Relaxed crystal structures

LaPd2Si (Cmcm), relaxed in r2SCAN:
{"group": "Cmcm", "cell": {"a": 4.137, "b": 18.577, "c": 4.182}, "sites": [["La", "4c", 0, 0.1038, 0.25], ["Pd", "4c", 0, 0.4515, 0.25], ["Pd", "4c", 0, 0.7505, 0.25], ["Si", "4c", 0, 0.32, 0.25]]}
